Relaxed structures: Fm-3m PtSn2(110) on Fm-3m Cu(110)

1 cell of PtSn2(110) on 3 of Cu(110), with [1-10] along [1-1-2]; the film is strained by −4.2% and −4.2% in the plane and +5.3% along its normal. The learned potential PET-MAD placed the film on the substrate, for up to three pairs of terminations. DFT then relaxed up to 6 Å on each side of the interface, with the rest of the substrate held and the rest of the film rigid, and the same atoms of each slab alone.

The interface (30 Cu, 6 Pt and 12 Sn atoms), relaxed in r2SCAN+rVV10:
48
Lattice="2.5239 3.5694 0 -5.0479 3.5694 0 0 0 38.4" pbc="T T F"
Cu -1.258 1.783 6.549
Cu -3.782 5.352 6.549
Cu -1.258 5.352 6.549
Cu -5.044 3.568 7.684
Cu -2.52 3.568 7.684
Cu 0.004 3.568 7.684
Cu -1.257 1.785 8.981
Cu -3.781 5.354 8.981
Cu -1.257 5.354 8.981
Cu -5.046 3.569 10.216
Cu -2.523 3.569 10.216
Cu 0.001 3.569 10.216
Cu -1.262 1.785 11.455
Cu 1.262 1.785 11.455
Cu -1.262 5.354 11.455
Cu -2.528 3.572 12.716
Cu -0.005 3.569 12.707
Cu 2.519 3.567 12.716
Cu -1.271 1.784 13.937
Cu 1.254 1.785 13.958
Cu -1.272 5.354 13.957
Cu -2.542 3.567 15.223
Cu -0.013 3.569 15.192
Cu 2.515 3.572 15.223
Cu -1.28 1.786 16.422
Cu 1.26 1.804 16.479
Cu -1.297 5.336 16.475
Cu -0.021 3.572 17.636
Cu 0 0.084 17.694
Cu -2.567 3.487 17.695
Sn 1.178 2.69 19.773
Sn -1.229 4.496 19.755
Pt -3.81 3.592 20.014
Sn 0.002 0.883 22.238
Sn -2.577 2.732 22.237
Pt -0.026 3.593 22.278
Sn 1.193 2.731 24.628
Pt -3.813 3.592 24.63
Sn -1.246 4.456 24.63
Sn 0.016 0.886 27.032
Sn -2.593 2.731 27.03
Pt -0.027 3.592 27.033
Pt -3.81 3.593 29.337
Sn 1.215 2.717 29.436
Sn -1.262 4.469 29.436
Pt -0.021 3.594 31.633
Sn 0.04 0.874 31.904
Sn -2.611 2.748 31.888

The strained slab of Fm-3m PtSn2(110) alone (6 Pt and 12 Sn atoms), relaxed in r2SCAN+rVV10:
18
Lattice="2.5239 3.5694 0 -5.0479 3.5694 0 0 0 25.6" pbc="T T F"
Sn 1.167 2.744 6.734
Sn -1.23 4.439 6.733
Pt -3.817 3.592 7.024
Sn -0.01 0.9 9.19
Sn -2.578 2.715 9.19
Pt -0.032 3.593 9.303
Sn 1.187 2.729 11.598
Pt -3.818 3.591 11.601
Sn -1.252 4.454 11.6
Sn 0.011 0.885 14.002
Sn -2.599 2.729 14.001
Pt -0.032 3.591 14.003
Pt -3.816 3.591 16.307
Sn 1.21 2.716 16.406
Sn -1.267 4.468 16.406
Pt -0.027 3.593 18.603
Sn 0.034 0.873 18.874
Sn -2.617 2.746 18.859
